Relaxed structures: I-42d AgGaTe2(110) on P42/mnm TiO2(100)

1 cell of AgGaTe2(110) on 4 of TiO2(100), with [1-11] along [01-2]; the film is strained by +2.7% and −2.0% in the plane and +0.2% along its normal. The learned potential PET-MAD placed the film on the substrate, for up to three pairs of terminations. DFT then relaxed up to 6 Å on each side of the interface, with the rest of the substrate held and the rest of the film rigid, and the same atoms of each slab alone.

The interface (10 Ag, 10 Ga, 64 O, 20 Te and 32 Ti atoms), relaxed in r2SCAN+rVV10:
136
Lattice="5.9148 4.5875 0 -5.9148 4.5875 0 0 0 53.76" pbc="T T F"
O -0.002 1.715 6.628
O -2.959 6.302 6.628
O -0.002 6.302 6.628
O 2.956 6.302 6.628
Ti -1.482 2.211 7.603
Ti 1.475 2.211 7.603
Ti -1.482 6.798 7.603
Ti 1.475 6.798 7.603
O -2.955 3.413 8.385
O 0.003 3.413 8.385
O 2.96 3.413 8.385
O 0.003 8 8.385
O -4.435 5.592 8.971
O -1.478 5.592 8.971
O 1.48 5.592 8.971
O 4.437 5.592 8.971
Ti -2.967 4.555 9.845
Ti -0.01 4.555 9.845
Ti 2.948 4.555 9.845
Ti -0.01 9.142 9.845
O -4.437 3.74 10.739
O -1.479 3.74 10.739
O 1.478 3.74 10.739
O 4.436 3.74 10.739
O 0.001 1.45 11.254
O -2.957 6.037 11.254
O 0 6.037 11.254
O 2.958 6.037 11.254
Ti -1.479 2.294 12.158
Ti 1.479 2.294 12.158
Ti -1.479 6.881 12.158
Ti 1.479 6.881 12.158
O -2.957 3.192 13.056
O 0 3.192 13.056
O 2.957 3.192 13.056
O 0 7.779 13.056
O -4.436 5.485 13.554
O -1.479 5.485 13.554
O 1.479 5.485 13.554
O 4.436 5.485 13.554
Ti 0 0 14.452
Ti -2.957 4.588 14.452
Ti 0 4.588 14.452
Ti 2.957 4.588 14.452
O -4.436 3.689 15.35
O -1.479 3.69 15.35
O 1.479 3.689 15.35
O 4.436 3.689 15.35
O 0 1.396 15.848
O -2.957 5.983 15.848
O 0 5.983 15.848
O 2.957 5.983 15.848
Ti -1.479 2.294 16.746
Ti 1.479 2.294 16.746
Ti -1.479 6.881 16.746
Ti 1.479 6.881 16.746
O -2.957 3.192 17.644
O 0 3.192 17.644
O 2.957 3.192 17.644
O 0 7.779 17.644
O -4.436 5.485 18.141
O -1.479 5.485 18.141
O 1.479 5.485 18.141
O 4.436 5.485 18.141
Ti 0 0 19.039
Ti -2.957 4.588 19.039
Ti 0 4.588 19.039
Ti 2.957 4.588 19.039
O -4.434 3.718 19.934
O -1.484 3.716 19.934
O 1.48 3.722 19.924
O 4.437 3.72 19.932
O -0.002 1.421 20.46
O -2.954 6.02 20.459
O -0.001 6.009 20.471
O 2.956 6.006 20.469
Ti -1.47 2.25 21.328
Ti -1.507 6.897 21.337
Ti 1.508 2.294 21.382
Ti 1.476 6.838 21.36
O -2.967 3.3 22.231
O -0.006 3.3 22.17
O 2.958 3.31 22.21
O 0.012 7.883 22.195
O -4.437 5.675 22.805
O -1.492 5.686 22.8
O 1.477 5.682 22.84
O 4.454 5.665 22.811
Ti 0.008 4.488 23.55
Ti -0.046 9.103 23.54
Ti -2.897 4.569 23.562
Ti 2.949 4.544 23.732
O 1.434 3.843 24.51
O 4.475 3.833 24.495
O -1.466 3.918 24.485
O -4.487 4.022 24.651
Te 3.349 6.207 26.17
Ga -4.052 3.695 26.521
Te -2.91 6.072 26.574
Ag 1.985 4.087 27.16
Te 0.144 8.134 28.504
Ga -1.35 5.971 28.643
Ag 4.327 5.686 28.695
Te -0.099 3.659 28.82
Te -2.873 6.115 30.797
Ga 1.492 3.664 30.909
Ag -4.369 3.775 30.899
Te 2.915 5.891 31.026
Ga -1.443 1.361 33.149
Te 0.015 3.566 33.069
Ag -1.421 5.954 33.147
Te 0.021 8.335 33.227
Te 2.973 6.037 35.309
Ga -4.397 3.657 35.389
Ag 1.532 3.653 35.385
Te -2.936 5.86 35.463
Te 0.015 8.153 37.546
Ag -1.421 1.366 37.623
Ga -1.443 5.949 37.626
Te 0.021 3.748 37.704
Te -2.942 6.037 39.786
Ag -4.382 3.653 39.862
Ga 1.518 3.657 39.865
Te 2.979 5.86 39.939
Te 0.015 3.566 42.023
Ga -1.443 1.361 42.103
Ag -1.421 5.954 42.1
Te 0.021 8.335 42.181
Te 2.939 6.006 44.228
Ga -4.343 3.677 44.325
Te -2.993 5.957 44.403
Ag 1.216 3.72 44.556
Ag -0.836 1.654 45.932
Ga -0.945 5.846 46.002
Te 0.159 8.168 46.52
Te 0.171 3.89 47.127

The strained slab of I-42d AgGaTe2(110) alone (10 Ag, 10 Ga and 20 Te atoms), relaxed in r2SCAN+rVV10:
40
Lattice="5.9148 4.5875 0 -5.9148 4.5875 0 0 0 34.56" pbc="T T F"
Te 3.11 6.194 6.664
Te -2.782 5.914 7.285
Ga -3.867 3.58 7.803
Ag 2.127 3.969 7.879
Ag -1.754 1.427 9.211
Te 0.001 8.284 9.385
Ga -1.353 6.005 9.46
Te -0.007 3.731 9.575
Te -2.885 6.071 11.605
Ag -4.353 3.693 11.693
Ga 1.52 3.65 11.703
Te 2.986 5.86 11.757
Ga -1.427 1.367 13.935
Te 0.031 3.572 13.855
Ag -1.405 5.96 13.932
Te 0.037 8.342 14.013
Te 2.989 6.043 16.095
Ga -4.381 3.663 16.174
Ag 1.548 3.659 16.171
Te -2.92 5.866 16.248
Te 0.031 8.159 18.332
Ag -1.405 1.372 18.409
Ga -1.427 5.955 18.412
Te 0.037 3.754 18.49
Ag -4.367 3.659 20.648
Te -2.926 6.043 20.572
Ga 1.533 3.663 20.651
Te 2.995 5.866 20.725
Te 0.031 3.572 22.809
Ga -1.427 1.367 22.889
Ag -1.405 5.96 22.886
Te 0.037 8.342 22.967
Te 2.954 6.012 25.014
Ga -4.327 3.683 25.111
Te -2.977 5.963 25.189
Ag 1.232 3.726 25.342
Ag -0.82 1.66 26.718
Ga -0.929 5.852 26.787
Te 0.175 8.174 27.306
Te 0.187 3.897 27.913
